Relaxed structures: Pm-3m HfRu(110) on Pm-3m ZrRu(110)

3 cells of HfRu(110) on 3 of ZrRu(110), with [1-11] along [1-11]; the film is strained by +1.1% and +1.1% in the plane and −0.7% along its normal. The learned potential PET-MAD placed the film on the substrate, for up to three pairs of terminations. DFT then relaxed up to 6 Å on each side of the interface, with the rest of the substrate held and the rest of the film rigid, and the same atoms of each slab alone.

The interface (18 Hf, 33 Ru and 15 Zr atoms), relaxed in r2SCAN+rVV10:
66
Lattice="3.2541 4.602 0 -6.5082 4.602 0 0 0 38.4" pbc="T T F"
Zr -6.502 4.602 7.688
Zr -3.248 4.602 7.688
Zr 0.007 4.602 7.688
Ru -1.62 2.298 7.936
Ru -4.874 6.9 7.936
Ru -1.62 6.9 7.936
Zr -3.248 2.301 10.004
Zr 0.006 2.301 10.004
Ru -4.882 4.6 10.023
Ru -1.628 4.6 10.023
Ru 1.627 4.6 10.023
Zr -3.248 6.904 10.004
Zr 0 0 12.342
Ru -1.627 2.301 12.342
Ru 1.627 2.301 12.342
Zr -3.254 4.602 12.342
Zr 0 4.602 12.342
Ru -1.627 6.903 12.342
Zr -3.263 2.335 14.646
Zr 0 2.302 14.6
Ru -4.868 4.6 14.639
Ru -1.641 4.606 14.639
Ru 1.627 4.603 14.623
Zr -3.246 6.872 14.646
Zr -0.026 0.037 16.847
Zr 0.025 4.568 16.846
Ru -1.623 2.292 16.918
Ru 1.622 2.313 16.917
Ru -1.627 6.906 17.041
Zr -3.254 4.605 17.057
Hf 0.001 2.306 19.224
Ru 1.628 4.608 19.299
Ru -2.715 3.073 19.366
Hf -5.391 3.821 19.431
Hf -1.113 5.396 19.43
Ru -3.79 6.143 19.366
Ru 0.548 0.784 21.613
Hf -2.136 1.544 21.582
Hf 2.14 3.071 21.582
Ru -0.544 3.831 21.613
Hf -3.252 4.609 21.627
Ru -1.625 6.91 21.626
Hf 0.002 2.308 23.877
Ru -2.71 3.068 23.867
Hf -5.428 3.845 23.886
Ru 1.629 4.609 23.854
Hf -1.077 5.373 23.886
Ru -3.795 6.149 23.867
Ru 0.544 0.774 26.121
Hf -2.168 1.541 26.121
Hf 2.171 3.075 26.121
Ru -0.541 3.842 26.121
Hf -3.252 4.609 26.121
Ru -1.625 6.91 26.121
Hf 0.004 2.306 28.436
Ru -2.709 3.073 28.393
Hf -5.42 3.84 28.436
Ru 1.63 4.607 28.393
Hf -1.081 5.374 28.436
Ru -3.794 6.141 28.393
Ru 0.546 0.771 30.491
Ru -0.539 3.839 30.491
Ru -1.624 6.907 30.491
Hf -2.166 1.538 30.696
Hf 2.173 3.072 30.696
Hf -3.25 4.606 30.696

The strained slab of Pm-3m HfRu(110) alone (18 Hf and 18 Ru atoms), relaxed in r2SCAN+rVV10:
36
Lattice="3.2541 4.602 0 -6.5082 4.602 0 0 0 25.6" pbc="T T F"
Hf 0.001 2.316 7.155
Hf -5.422 3.85 7.155
Hf -1.083 5.384 7.155
Ru -2.71 3.083 7.322
Ru 1.629 4.617 7.322
Ru -3.795 6.151 7.322
Ru 0.543 0.782 9.433
Hf -2.168 1.549 9.395
Hf 2.17 3.083 9.395
Ru -0.541 3.85 9.434
Hf -3.253 4.617 9.395
Ru -1.626 6.918 9.434
Hf 0.001 2.317 11.675
Ru -2.711 3.084 11.693
Hf -5.423 3.851 11.675
Ru 1.628 4.618 11.693
Hf -1.084 5.385 11.675
Ru -3.796 6.152 11.693
Ru 0.543 0.784 13.926
Hf -2.169 1.551 13.926
Hf 2.17 3.085 13.926
Ru -0.542 3.852 13.926
Hf -3.254 4.619 13.926
Ru -1.627 6.92 13.926
Hf 0.002 2.316 16.241
Ru -2.71 3.083 16.198
Hf -5.421 3.85 16.241
Ru 1.629 4.617 16.198
Hf -1.082 5.384 16.241
Ru -3.795 6.151 16.198
Ru 0.544 0.78 18.296
Ru -0.54 3.849 18.296
Ru -1.625 6.917 18.296
Hf -2.167 1.548 18.5
Hf 2.172 3.082 18.5
Hf -3.252 4.616 18.5
